Relaxed structures from a DFT study of interstitial C near the interface of SiO2 on the polar faces of 4H-SiC

They can include metastable forms and reference structures, such as a clean host or a free molecule. Learned potentials proposed many of the starting structures, and made any amorphous part.

A periodic cell (C92H8O63Si120, charge -2), relaxed in HSE06:
283
Lattice="11.0972 0 0 -0.4268 11.089 0 -0.8096 0.6209 25.9901" pbc="T T T"
C 4.051 4.599 0.623
C 4.92 1.614 0.673
C 6.153 6.829 0.745
C 3.161 7.581 0.677
C 8.267 9.002 0.711
C 10.853 0.073 0.794
C 7.97 1.021 0.755
C 10.046 3.018 0.809
C 7.043 3.861 0.795
C 1.072 5.232 0.756
C 9.231 6.021 0.789
C 0.193 8.248 0.833
C 5.307 9.788 0.815
C 2.313 10.525 0.811
C 1.908 2.318 0.851
Si 6.585 2.151 1.349
Si 3.575 2.869 1.256
Si 5.715 5.079 1.298
Si 2.787 5.795 1.264
Si 7.868 7.275 1.327
Si 7.037 10.3 1.287
Si 1.48 0.68 1.394
Si 0.686 3.504 1.404
Si 8.759 4.279 1.379
Si -0.165 6.506 1.407
Si 4.877 8.052 1.353
Si 1.9 8.789 1.377
Si 9.988 9.462 1.386
Si 4.029 11.025 1.373
Si 9.65 1.335 1.508
C 3.64 2.868 3.226
C 5.747 5.082 3.227
C 2.772 5.823 3.206
C 7.894 7.283 3.23
C 4.887 8.044 3.245
C 7.043 10.284 3.21
C 1.468 0.616 3.307
C 6.603 2.123 3.251
C 0.625 3.584 3.307
C 8.75 4.329 3.267
C -0.198 6.534 3.288
C 1.912 8.772 3.269
C 10.005 9.486 3.276
C 4.04 11.009 3.264
C 9.614 1.359 3.35
Si 2.355 4.09 3.844
Si 7.449 5.561 3.849
Si 4.468 6.309 3.847
Si 6.607 8.538 3.828
Si 6.175 0.404 3.863
Si 3.184 1.155 3.867
Si 0.228 1.865 3.929
Si 8.308 2.606 3.884
Si 5.317 3.361 3.858
Si 10.46 4.813 3.893
Si 1.509 7.039 3.872
Si 9.6 7.763 3.874
Si 3.615 9.281 3.875
Si 0.625 9.995 3.895
Si 8.737 10.721 3.9
C 6.602 8.539 5.74
C 6.178 0.392 5.766
C 3.191 1.143 5.783
C 0.208 1.87 5.814
C 8.306 2.608 5.777
C 5.329 3.356 5.77
C 2.352 4.099 5.764
C 10.448 4.827 5.785
C 7.455 5.572 5.754
C 4.469 6.319 5.756
C 1.499 7.048 5.773
C 9.594 7.778 5.772
C 3.615 9.278 5.778
C 0.625 9.996 5.798
C 8.732 10.728 5.789
Si 1.488 0.64 6.402
Si 9.587 1.371 6.381
Si 6.596 2.114 6.377
Si 3.623 2.866 6.387
Si 0.647 3.604 6.379
Si 8.736 4.338 6.369
Si 5.744 5.086 6.363
Si 2.772 5.818 6.386
Si -0.21 6.553 6.371
Si 7.875 7.301 6.355
Si 4.896 8.043 6.37
Si 1.913 8.772 6.394
Si 10.017 9.502 6.396
Si 7.023 10.252 6.39
Si 4.043 11.002 6.391
C 7.868 7.314 8.24
C 1.484 0.649 8.301
C 9.581 1.37 8.261
C 6.589 2.105 8.267
C 3.622 2.864 8.295
C 0.649 3.608 8.265
C 8.735 4.337 8.257
C 5.736 5.093 8.253
C 2.767 5.824 8.29
C -0.208 6.563 8.254
C 4.895 8.047 8.273
C 1.914 8.779 8.29
C 10.014 9.513 8.289
C 7.02 10.259 8.291
C 4.042 11.001 8.295
Si 10.044 3.086 8.842
Si 6.997 3.837 8.833
Si 9.167 6.096 8.82
Si 7.88 0.898 8.912
Si 4.89 1.632 8.936
Si 1.915 2.382 8.917
Si 4.041 4.589 8.911
Si 1.057 5.328 8.904
Si 6.17 6.814 8.885
Si 3.196 7.55 8.911
Si 0.203 8.282 8.898
Si 8.301 9.026 8.899
Si 5.314 9.766 8.919
Si 2.338 10.505 8.914
Si -0.66 11.246 8.902
C 10.052 3.077 10.705
C 6.985 3.832 10.687
C 9.163 6.106 10.672
C 7.88 0.908 10.827
C 1.911 2.394 10.826
C 4.043 4.594 10.819
C 1.053 5.329 10.814
C 6.168 6.817 10.787
C 3.197 7.558 10.816
C 0.197 8.281 10.793
C 8.297 9.03 10.799
C 5.312 9.771 10.828
C 2.332 10.511 10.806
C -0.667 11.258 10.798
C 4.885 1.633 10.869
Si 8.734 4.339 11.083
Si 1.474 0.662 11.399
Si 9.588 1.411 11.445
Si 6.607 2.151 11.447
Si 0.603 3.605 11.438
Si 5.774 5.079 11.382
Si 2.768 5.834 11.43
Si -0.257 6.547 11.389
Si 7.884 7.285 11.383
Si 1.9 8.787 11.412
Si 10.015 9.527 11.389
Si 7.021 10.267 11.435
Si 3.606 2.885 11.485
Si 4.902 8.049 11.457
Si 4.025 10.984 11.479
C 8.738 4.326 12.808
C 1.474 0.666 13.257
C 5.818 5.073 13.265
C 2.788 5.854 13.323
C -0.287 6.52 13.292
C 7.9 7.257 13.281
C 1.877 8.787 13.289
C 10.015 9.545 13.26
C 7.018 10.27 13.324
C 9.582 1.441 13.422
C 6.619 2.17 13.384
C 3.584 2.909 13.443
C 0.561 3.611 13.383
C 4.915 8.048 13.401
C 4.019 10.97 13.407
Si 10.196 4.778 13.831
Si 7.639 5.423 13.786
Si 9.594 7.803 13.843
Si 8.357 2.87 13.866
Si 4.551 6.291 13.904
Si 1.423 7.057 13.874
Si 6.66 8.516 13.95
Si 0.616 10.036 13.876
Si 8.727 10.764 13.919
Si 6.17 0.422 13.966
Si 3.157 1.139 13.952
Si 0.223 1.864 13.977
Si 5.344 3.409 13.956
Si 2.25 4.188 13.98
Si 3.55 9.206 14.036
C 8.725 4.393 15.125
H 1.271 7.127 15.32
O 4.766 6.167 15.535
O 9.529 7.938 15.475
O 0.661 10.211 15.52
O 8.729 10.505 15.548
O 6.077 0.446 15.583
O 2.939 1.025 15.581
O 0.417 1.656 15.639
O 5.485 3.638 15.588
O 1.996 4.508 15.572
O 6.979 8.555 15.581
O 3.309 8.941 15.656
Si 8.472 8.999 16.116
Si 1.515 0.544 16.208
H 8.711 4.431 16.209
Si 5.143 4.924 16.513
Si 2.345 5.148 17.015
Si 6.185 0.777 17.149
H 10.354 1.781 17.095
O 2.398 6.764 17.077
Si 3.026 8.263 17.122
O 7.412 1.798 17.354
O 3.818 4.596 17.376
O 6.218 5.301 17.647
O 4.842 1.509 17.688
O 8.707 8.964 17.683
O 4.467 8.226 17.836
O 1.199 11.502 17.806
O 9.965 1.554 17.947
O 5.998 10.439 17.884
O 1.348 4.506 18.096
O 2.014 9.108 18.06
Si 8.575 2.202 18.404
O 8.695 3.827 18.472
O 8.888 6.525 18.717
Si 5.513 9.111 18.68
Si 8.332 8.03 18.943
Si 1.431 10.34 18.946
O 6.722 8.108 19.045
Si 4.469 2.258 19.084
O 2.904 2.623 19.162
Si 5.827 5.067 19.249
O 5.392 3.525 19.379
Si 1.772 3.733 19.471
Si 8.663 5.103 19.477
O 0.008 10.074 19.642
H 4.803 5.989 19.72
O 8.147 1.566 19.822
O 4.827 9.607 20.038
O 0.46 3.014 20.08
O 7.182 5.221 20.117
O 4.886 1.208 20.22
O 2.47 10.675 20.16
O 8.975 8.675 20.252
O 2.307 4.845 20.5
O 9.771 4.894 20.613
Si 4.013 10.831 20.695
Si 10.032 9.756 20.818
Si 8.659 1.267 21.328
Si -0.473 3.663 21.253
O 9.199 11.052 21.304
O 9.579 2.54 21.745
O 1.063 6.834 21.687
Si 1.778 5.388 21.956
O -0.306 9.068 22.049
O 7.33 1.06 22.248
O 4.485 10.837 22.236
O 0.552 4.312 22.329
Si 0.186 7.693 22.733
O 3.073 5.572 22.854
Si 6.022 0.567 23.124
O 9.985 6.801 23.157
O 5.219 1.732 23.881
O 1.06 8.093 24.025
O 8.885 4.417 24.113
O 2.618 1.479 24.341
O 9.756 1.972 24.32
O 3.674 3.718 24.299
O 3.891 8.163 24.298
O 6.606 8.213 24.342
O 6.13 10.669 24.275
Si 9.733 5.819 24.422
O 2.426 10.105 24.44
O 8.665 10.354 24.359
O -0.015 11.148 24.384
Si 3.26 5.254 24.532
O 4.885 5.918 24.476
O 1.517 5.675 24.55
Si 3.965 2.256 24.781
Si 2.406 8.541 24.813
Si 7.258 9.657 24.845
Si 5.238 7.431 24.868
Si 9.627 11.582 24.926
Si 1.482 11.284 24.964
Si 8.837 3.086 25.074
C 0.313 5.395 25.244
H 0.278 4.292 25.251
O 7.48 2.106 25.37
O 8.718 6.71 25.361
H 6.217 4.487 25.69
H -0.614 8.844 25.728
H 4.454 10.416 25.713

A periodic cell (C92H8O63Si120, charge -2), relaxed in HSE06:
283
Lattice="11.0972 0 0 -0.4268 11.089 0 -0.8096 0.6209 25.9901" pbc="T T T"
C 4.933 1.63 0.681
C 4.044 4.628 0.657
C 3.186 7.611 0.668
C 8.264 9.022 0.717
C 10.847 0.109 0.795
C 7.967 1.03 0.754
C 1.942 2.326 0.778
C 9.999 3.039 0.788
C 7.038 3.884 0.799
C 1.084 5.389 0.822
C 9.233 6.044 0.806
C 6.16 6.851 0.753
C 0.183 8.3 0.827
C 5.309 9.812 0.814
C 2.317 10.537 0.798
Si 0.663 3.628 1.113
Si 3.635 2.907 1.29
Si 5.721 5.108 1.305
Si 2.785 5.849 1.299
Si 7.873 7.293 1.337
Si 7.037 10.319 1.291
Si 1.467 0.652 1.409
Si 6.598 2.17 1.355
Si 8.753 4.306 1.391
Si -0.173 6.573 1.439
Si 4.888 8.075 1.354
Si 1.902 8.797 1.367
Si 9.979 9.494 1.387
Si 4.035 11.04 1.376
Si 9.639 1.374 1.511
C 3.626 2.88 3.215
C 0.63 3.587 3.23
C 5.747 5.101 3.232
C 2.778 5.851 3.223
C 7.893 7.303 3.238
C 4.888 8.063 3.247
C 7.041 10.302 3.212
C 1.472 0.651 3.289
C 9.608 1.379 3.349
C 6.6 2.142 3.253
C 8.747 4.345 3.273
C -0.206 6.564 3.308
C 1.911 8.793 3.261
C 10.003 9.509 3.276
C 4.039 11.025 3.264
Si 2.324 4.109 3.817
Si 6.606 8.556 3.833
Si 6.176 0.421 3.865
Si 3.187 1.169 3.87
Si 0.224 1.911 3.905
Si 8.308 2.626 3.887
Si 5.315 3.381 3.855
Si 10.478 4.813 3.862
Si 7.453 5.579 3.855
Si 4.47 6.328 3.856
Si 1.505 7.06 3.875
Si 9.595 7.783 3.886
Si 3.614 9.295 3.874
Si 0.622 10.015 3.886
Si 8.735 10.744 3.901
C 2.348 4.113 5.75
C 6.6 8.554 5.744
C 6.175 0.406 5.765
C 3.188 1.157 5.778
C 0.206 1.883 5.802
C 8.303 2.621 5.778
C 5.322 3.369 5.764
C 10.452 4.838 5.769
C 7.454 5.586 5.758
C 4.47 6.335 5.761
C 1.498 7.067 5.774
C 9.59 7.797 5.779
C 3.614 9.292 5.777
C 0.625 10.016 5.788
C 8.729 10.743 5.789
Si 1.482 0.658 6.399
Si 9.588 1.385 6.377
Si 6.593 2.128 6.375
Si 3.616 2.883 6.383
Si 0.645 3.616 6.368
Si 8.741 4.352 6.362
Si 5.742 5.1 6.363
Si 2.769 5.83 6.38
Si -0.212 6.564 6.364
Si 7.873 7.316 6.358
Si 4.895 8.057 6.373
Si 1.911 8.788 6.392
Si 10.015 9.519 6.395
Si 7.021 10.267 6.391
Si 4.041 11.015 6.39
C -0.21 6.572 8.25
C 7.866 7.324 8.242
C 1.483 0.66 8.298
C 9.58 1.381 8.259
C 6.587 2.116 8.265
C 3.619 2.875 8.291
C 0.648 3.618 8.259
C 8.736 4.347 8.253
C 5.734 5.102 8.252
C 2.764 5.833 8.287
C 4.893 8.058 8.274
C 1.911 8.791 8.288
C 10.015 9.526 8.287
C 7.018 10.271 8.291
C 4.04 11.012 8.294
Si 10.044 3.096 8.839
Si 6.997 3.848 8.831
Si 9.166 6.105 8.819
Si 7.879 0.909 8.91
Si 4.887 1.643 8.934
Si 1.913 2.392 8.915
Si 4.039 4.598 8.909
Si 1.055 5.336 8.9
Si 6.169 6.823 8.885
Si 3.193 7.559 8.909
Si 0.201 8.291 8.895
Si 8.3 9.037 8.898
Si 5.313 9.777 8.919
Si 2.336 10.516 8.912
Si -0.661 11.258 8.901
C 10.051 3.083 10.704
C 6.984 3.838 10.685
C 9.162 6.112 10.671
C 7.879 0.914 10.826
C 1.91 2.4 10.824
C 4.041 4.6 10.819
C 1.052 5.334 10.812
C 6.167 6.823 10.786
C 3.195 7.564 10.815
C 0.195 8.287 10.79
C 8.296 9.037 10.797
C 5.311 9.777 10.828
C 2.33 10.517 10.805
C -0.668 11.265 10.798
C 4.883 1.64 10.867
Si 8.733 4.344 11.082
Si 1.472 0.668 11.399
Si 9.588 1.416 11.445
Si 6.606 2.156 11.445
Si 0.602 3.611 11.437
Si 5.772 5.084 11.38
Si 2.767 5.838 11.43
Si -0.257 6.552 11.386
Si 7.883 7.29 11.381
Si 1.899 8.792 11.41
Si 10.014 9.533 11.388
Si 7.021 10.272 11.433
Si 3.604 2.89 11.485
Si 4.901 8.054 11.457
Si 4.023 10.99 11.477
C 8.737 4.328 12.807
C 1.473 0.668 13.257
C 5.817 5.074 13.263
C 2.786 5.855 13.325
C -0.287 6.522 13.29
C 7.9 7.259 13.278
C 1.877 8.789 13.287
C 10.014 9.547 13.259
C 7.018 10.271 13.323
C 9.58 1.442 13.424
C 6.619 2.171 13.382
C 3.582 2.91 13.445
C 0.56 3.613 13.384
C 4.915 8.05 13.401
C 4.017 10.972 13.405
Si 10.194 4.781 13.83
Si 7.638 5.426 13.783
Si 9.594 7.804 13.84
Si 8.355 2.872 13.866
Si 4.55 6.292 13.903
Si 1.422 7.06 13.874
Si 0.615 10.037 13.874
Si 8.727 10.764 13.922
Si 6.168 0.421 13.961
Si 3.155 1.139 13.956
Si 0.222 1.865 13.979
Si 5.344 3.41 13.954
Si 2.248 4.189 13.984
Si 6.66 8.517 13.95
Si 3.551 9.207 14.036
C 8.723 4.396 15.124
H 1.268 7.13 15.32
O 4.768 6.164 15.534
O 9.532 7.934 15.472
O 0.659 10.205 15.518
O 6.073 0.427 15.577
O 2.935 1.019 15.585
O 0.416 1.651 15.641
O 5.489 3.634 15.585
O 1.991 4.503 15.577
O 6.982 8.55 15.581
O 8.729 10.498 15.552
O 3.315 8.936 15.657
Si 8.475 8.99 16.12
Si 1.51 0.535 16.213
H 8.709 4.435 16.209
Si 5.146 4.919 16.509
Si 2.35 5.14 17.02
Si 6.188 0.747 17.142
H 10.355 1.768 17.081
O 2.404 6.755 17.073
Si 3.037 8.251 17.12
O 7.415 1.768 17.342
O 3.824 4.586 17.372
O 6.22 5.293 17.645
O 4.846 1.472 17.687
O 8.716 8.937 17.688
O 4.479 8.204 17.834
O 1.183 11.476 17.811
O 9.97 1.527 17.931
O 6.012 10.409 17.873
O 1.366 4.507 18.118
O 2.026 9.094 18.061
Si 8.576 2.158 18.396
O 8.678 3.783 18.476
O 8.885 6.483 18.703
Si 5.527 9.087 18.677
Si 8.347 7.993 18.944
Si 1.433 10.317 18.951
Si 4.475 2.23 19.077
O 2.907 2.587 19.142
O 6.737 8.09 19.054
Si 5.823 5.046 19.244
O 5.392 3.502 19.364
Si 1.783 3.696 19.474
Si 8.653 5.065 19.472
H 4.796 5.963 19.719
O 0.03 10.027 19.678
O 8.157 1.488 19.803
O 4.838 9.591 20.031
O 0.456 2.98 20.052
O 7.175 5.198 20.116
O 4.895 1.191 20.223
O 2.478 10.661 20.156
O 9.013 8.604 20.26
O 2.344 4.764 20.541
O 9.757 4.843 20.608
Si 4.02 10.811 20.689
Si 10.055 9.687 20.851
Si -0.488 3.606 21.231
Si 8.662 1.196 21.313
O 9.199 10.978 21.319
O 1.007 6.75 21.636
O 9.58 2.47 21.722
Si 1.738 5.323 21.959
O -0.29 9.005 22.098
O 7.328 1.01 22.233
O 4.478 10.807 22.233
O 0.532 4.234 22.314
Si 0.198 7.601 22.745
O 2.944 5.589 22.95
Si 5.595 11.622 23.114
O 10.011 6.725 23.207
O 5.215 1.701 23.867
O 1.172 7.888 24.006
O 8.821 4.414 24.085
O 9.733 1.991 24.327
O 3.726 3.719 24.318
O 3.951 8.264 24.306
O 6.124 10.648 24.276
O 2.625 1.484 24.378
O 6.627 8.196 24.354
O 2.327 10.071 24.366
O 8.659 10.362 24.365
O -0.034 11.201 24.382
Si 9.74 5.758 24.494
O 4.8 5.945 24.507
Si 3.168 5.21 24.603
O 1.41 5.251 24.691
Si 3.995 2.252 24.785
Si 2.435 8.526 24.795
Si 5.238 7.437 24.875
Si 7.257 9.647 24.851
Si 9.6 11.601 24.925
Si 1.468 11.273 24.95
Si 8.786 3.104 25.056
O 7.446 2.1 25.361
C 0.195 5.327 25.418
O 8.687 6.681 25.379
H 1.155 2.893 25.673
H 6.212 4.513 25.693
H -0.641 8.862 25.723
H 4.461 10.43 25.711

A periodic cell (C91H8O63Si120), relaxed in r2SCAN:
282
Lattice="11.0972 0 0 -0.4268 11.089 0 -0.8096 0.6209 25.9901" pbc="T T T"
C 0.843 5.324 0.543
C 4.902 1.677 0.633
C 3.15 7.631 0.618
C 7.946 1.056 0.725
C 1.868 2.414 0.737
C 6.144 6.846 0.692
C 8.267 9.03 0.714
C 10.839 0.114 0.771
C 6.998 3.899 0.777
C 3.931 4.643 0.784
C 0.167 8.292 0.817
C 5.292 9.821 0.775
C 2.307 10.589 0.752
C 9.985 3.034 0.853
C 9.153 6.064 0.863
Si 2.594 5.91 1.226
Si 1.455 0.743 1.341
Si 6.571 2.182 1.343
Si 3.519 2.835 1.315
Si 0.613 3.581 1.308
Si 5.72 5.136 1.319
Si 4.859 8.086 1.33
Si 1.877 8.852 1.335
Si 7.022 10.33 1.265
Si 4.017 11.059 1.349
Si 8.711 4.309 1.421
Si -0.255 6.583 1.449
Si 7.84 7.324 1.363
Si 9.974 9.511 1.394
Si 9.611 1.353 1.517
C 6.568 2.156 3.234
C 3.595 2.897 3.22
C 0.585 3.643 3.237
C 5.688 5.115 3.205
C 2.682 5.87 3.154
C 7.844 7.322 3.241
C 4.853 8.076 3.211
C 1.879 8.819 3.229
C 7.01 10.317 3.19
C 4.012 11.048 3.234
C 1.442 0.676 3.254
C 9.574 1.385 3.347
C 8.697 4.357 3.285
C -0.251 6.583 3.301
C 9.974 9.526 3.269
Si 2.294 4.13 3.832
Si 4.404 6.351 3.823
Si 6.564 8.578 3.837
Si 6.145 0.434 3.86
Si 3.148 1.177 3.872
Si 0.191 1.915 3.902
Si 8.271 2.631 3.899
Si 5.281 3.384 3.859
Si 10.417 4.85 3.895
Si 7.406 5.598 3.866
Si 1.452 7.097 3.878
Si 9.553 7.811 3.893
Si 3.579 9.318 3.858
Si 0.593 10.046 3.877
Si 8.701 10.753 3.908
C 2.311 4.131 5.743
C 4.42 6.346 5.728
C 6.56 8.569 5.737
C 6.142 0.42 5.755
C 3.156 1.169 5.771
C 0.174 1.906 5.788
C 8.267 2.632 5.778
C 5.289 3.383 5.756
C 10.411 4.855 5.777
C 7.409 5.6 5.754
C 1.458 7.085 5.764
C 9.552 7.81 5.776
C 3.579 9.307 5.757
C 0.592 10.034 5.777
C 8.695 10.755 5.787
Si 1.45 0.672 6.404
Si 9.554 1.398 6.386
Si 6.559 2.139 6.386
Si 3.583 2.894 6.388
Si 0.608 3.633 6.384
Si 8.697 4.363 6.377
Si 5.698 5.114 6.367
Si 2.729 5.849 6.387
Si -0.251 6.582 6.38
Si 7.833 7.331 6.369
Si 4.854 8.07 6.37
Si 1.877 8.807 6.395
Si 9.982 9.534 6.404
Si 6.986 10.28 6.4
Si 4.009 11.027 6.394
C 5.697 5.114 8.249
C 7.832 7.334 8.245
C 1.448 0.671 8.295
C 9.549 1.391 8.261
C 6.553 2.126 8.267
C 3.585 2.885 8.288
C 0.613 3.629 8.262
C 8.699 4.359 8.255
C 2.73 5.844 8.284
C -0.245 6.584 8.255
C 4.858 8.065 8.267
C 1.878 8.802 8.284
C 9.982 9.536 8.289
C 6.985 10.28 8.293
C 4.007 11.019 8.291
Si 6.962 3.858 8.844
Si 9.131 6.114 8.835
Si 7.847 0.917 8.921
Si 4.855 1.65 8.941
Si 1.879 2.4 8.924
Si 10.008 3.106 8.853
Si 4.005 4.608 8.918
Si 1.021 5.347 8.912
Si 6.134 6.832 8.896
Si 3.16 7.57 8.916
Si 0.169 8.303 8.908
Si 8.268 9.046 8.911
Si 5.28 9.784 8.928
Si 2.302 10.525 8.92
Si -0.693 11.267 8.914
C 10.017 3.09 10.714
C 6.954 3.845 10.696
C 9.13 6.116 10.685
C 7.849 0.918 10.834
C 1.878 2.404 10.829
C 4.01 4.605 10.823
C 1.02 5.34 10.818
C 6.136 6.827 10.795
C 3.166 7.571 10.818
C 0.165 8.293 10.799
C 8.267 9.041 10.806
C 5.281 9.78 10.835
C 2.299 10.523 10.81
C -0.698 11.27 10.808
C 4.854 1.643 10.87
Si 8.701 4.351 11.112
Si 1.443 0.672 11.416
Si 0.57 3.615 11.448
Si 5.741 5.089 11.399
Si 2.737 5.846 11.438
Si -0.288 6.558 11.403
Si 7.852 7.295 11.401
Si 1.869 8.797 11.424
Si 9.984 9.539 11.408
Si 9.557 1.421 11.461
Si 6.576 2.16 11.458
Si 3.575 2.892 11.492
Si 4.871 8.058 11.472
Si 6.992 10.274 11.451
Si 3.993 10.993 11.489
C 8.707 4.331 12.837
C 1.447 0.667 13.274
C 5.785 5.073 13.284
C 2.758 5.858 13.328
C -0.315 6.525 13.307
C 7.871 7.263 13.301
C 1.85 8.788 13.3
C 9.986 9.55 13.279
C 6.993 10.27 13.34
C 9.554 1.443 13.444
C 6.589 2.169 13.396
C 3.557 2.905 13.446
C 0.532 3.612 13.391
C 4.888 8.047 13.421
C 3.99 10.971 13.417
Si 7.608 5.43 13.815
Si 8.326 2.871 13.895
Si 10.169 4.782 13.857
Si 4.518 6.289 13.926
Si 1.396 7.059 13.89
Si 9.567 7.806 13.866
Si 0.588 10.034 13.893
Si 8.7 10.768 13.948
Si 6.143 0.418 13.972
Si 3.131 1.137 13.973
Si 0.198 1.865 13.997
Si 5.313 3.403 13.969
Si 2.228 4.183 13.969
Si 6.632 8.518 13.98
Si 3.524 9.204 14.05
C 8.695 4.396 15.163
H 1.248 7.125 15.338
O 9.509 7.937 15.5
O 0.64 10.195 15.541
O 6.053 0.414 15.589
O 2.92 1.017 15.609
O 5.444 3.61 15.608
O 1.998 4.485 15.561
O 4.72 6.149 15.564
O 6.957 8.553 15.617
O 8.704 10.507 15.584
O 0.399 1.647 15.662
O 3.286 8.914 15.671
Si 1.494 0.526 16.234
H 8.68 4.436 16.249
Si 8.456 8.996 16.153
Si 5.107 4.897 16.532
Si 2.317 5.106 17.009
H 10.346 1.714 17.05
O 2.358 6.72 17.118
Si 3.027 8.21 17.127
Si 6.193 0.719 17.151
O 7.406 1.761 17.358
O 3.788 4.565 17.415
O 4.846 1.428 17.719
O 6.202 5.255 17.664
O 8.718 8.94 17.726
O 4.489 8.137 17.808
O 1.162 11.454 17.838
O 9.981 1.494 17.921
O 6.033 10.373 17.871
O 1.283 4.382 18.02
O 2.047 9.069 18.091
Si 8.592 2.128 18.393
O 8.71 3.753 18.514
Si 5.528 9.038 18.646
O 8.894 6.464 18.728
Si 8.349 7.976 18.966
Si 1.432 10.289 18.962
Si 4.466 2.188 19.098
O 2.88 2.502 19.141
O 6.736 8.049 19.069
Si 5.819 5.018 19.259
O 5.344 3.486 19.415
Si 1.722 3.592 19.366
Si 8.66 5.045 19.49
O 0.037 9.965 19.707
O 8.186 1.447 19.806
H 4.815 5.953 19.757
O 4.807 9.543 19.988
O 0.423 2.926 20.063
O 7.178 5.154 20.136
O 2.461 10.643 20.188
O 4.889 1.165 20.268
O 9.005 8.568 20.31
O 2.295 4.758 20.351
O 9.769 4.847 20.65
Si 4.018 10.762 20.673
Si 10.061 9.652 20.876
Si -0.504 3.579 21.241
Si 8.682 1.163 21.313
O 9.242 10.962 21.361
O 0.984 6.751 21.558
Si 1.687 5.308 21.725
O 9.558 2.466 21.759
O 7.344 0.953 22.226
O -0.296 8.971 22.158
O 4.509 10.692 22.216
O 0.59 4.228 22.291
O 2.961 5.523 22.707
Si 0.318 7.615 22.761
Si 5.639 11.485 23.083
O -0.762 6.711 23.546
Si 3.918 5.144 23.902
O 1.461 7.816 23.877
O 5.261 1.451 23.973
O 4.262 3.624 23.983
O 5.227 6.012 24.167
O 6.201 10.545 24.249
O 2.643 1.598 24.315
O 9.768 1.984 24.304
O 9.312 4.474 24.288
O 4.052 8.219 24.288
O 6.798 8.18 24.323
O 0.02 11.215 24.33
O 2.41 10.135 24.355
O 8.758 10.335 24.352
Si 4.084 2.202 24.74
Si 5.407 7.512 24.827
Si 2.546 8.586 24.77
Si 9.94 5.893 24.877
Si 7.373 9.639 24.853
Si 1.511 11.353 24.905
Si 9.658 11.605 24.904
Si 8.912 3.108 25.109
H 2.013 4.737 25.143
O 2.82 5.31 25.235
O 7.492 2.164 25.326
O 8.61 6.69 25.422
H 6.248 4.504 25.674
H -0.674 8.865 25.711
H 4.465 10.462 25.672
